Monoclinic CaGeCl4 from first principles

This crystal was built from CaSnBr4 (C2/m; itself a constructed crystal) by replacing Br by Cl, then replacing Sn by Ge.

How was it computed?
r2SCAN+rVV10: meta-GGA DFT (VASP), gave the structure
HSE06: hybrid DFT (PySCF), at the r2SCAN+rVV10 geometry
rev-vdW-DF2: plane-wave DFT (VASP), relaxed for itself

Computing times, on virtual CPUs of a shared Intel Xeon server
Method | k-points | One run
r2SCAN+rVV10 (VASP) | 6×4×6 | not given
rev-vdW-DF2 (VASP) | 6×4×6 | not given
r2SCAN-L (VASP) | 6×4×6 | not given
rSCAN (GPAW) | 6×4×6 | 5.5 min on 2 CPUs
DD-RSH-CAM (VASP) | 3×2×3 | not given
HSE06 (PySCF) | 3×2×3 | not given
HSE06+BSE (VASP) | 7×5×7 | not given
One run is the wall time to compute the 6-atom cell from scratch, at fixed geometry with those k-points, plus any analysis of its bands, orbitals and charges, which differs between methods. One run of DD-RSH-CAM (VASP) leaves out the run for its permittivity. The time of a method with +BSE in its name includes its semilocal bands and screening, but not the run whose gap it borrows.

A machine-learned potential finds that this structure, once disturbed, distorts and gains at least 8 meV per atom. The HSE06 k-mesh misses a band edge, which was reached by a step of 0.13 eV along the r2SCAN+rVV10 bands.

What does the calculation predict?
Property | r2SCAN+rVV10 | HSE06 | rev-vdW-DF2
Band gap (eV) | 3.19 | 3.85 | 2.94
Formation energy (eV/atom) | −1.806 | n/a | −1.753
Volume per atom (Å³) | 26.33 | n/a | 26.50
Harmonic-mean electron mass (m_e) | 0.668 | n/a | 0.679

In r2SCAN+rVV10 the gap is indirect; the valence edge is mainly Cl p and Ge s; the conduction edge is mainly Ge p. The hybrid DD-RSH-CAM in the program VASP disagrees on the band gap, giving 4.88 eV. Local-orbital LDA in the program SIESTA disagrees on the volume per atom, giving 24.44 Å³. Excitons were added by the Bethe-Salpeter equation (HSE06+BSE, in VASP), on PBEsol bands moved rigidly to the gap of HSE06. In tests, such excitons' binding energies lay up to 35% above those of published calculations. The ions are held still. In a polar crystal their screening weakens the real binding, at times severalfold if it is well under 1 eV. The equation's k-mesh and limited bands can put its refractive index 5% off, or 10% near the absorption edge. HSE06's gap is often 1 to 3 eV too narrow in a wide-gap crystal, and about 1 eV in a thin film, which puts the excitons too low by as much, and an index up to 15% too high. In HSE06+BSE, the lowest direct exciton's binding energy is 0.48 eV, the lowest bright exciton's energy is 3.61 eV and the mean refractive index at 589 nm is 2.19. The binding energy counts from the smallest direct gap, and that exciton is bright.

What is known of its stability?
At 0 K, rev-vdW-DF2 finds it unstable, with imaginary vibration at the zone centre (down to 65i cm⁻¹).

Where are the atoms?
{"space_group": "C2/m (No. 12)", "abc_angstrom": [13.415, 3.975, 6.903], "angles": [90, 120.85, 90], "sites": [["Ca", "2a", 0, 0, 0], ["Cl", "4i", 0.1246, 0, 0.7857], ["Cl", "4i", 0.6238, 0, 0.297], ["Ge", "2d", 0, 0.5, 0.5]]}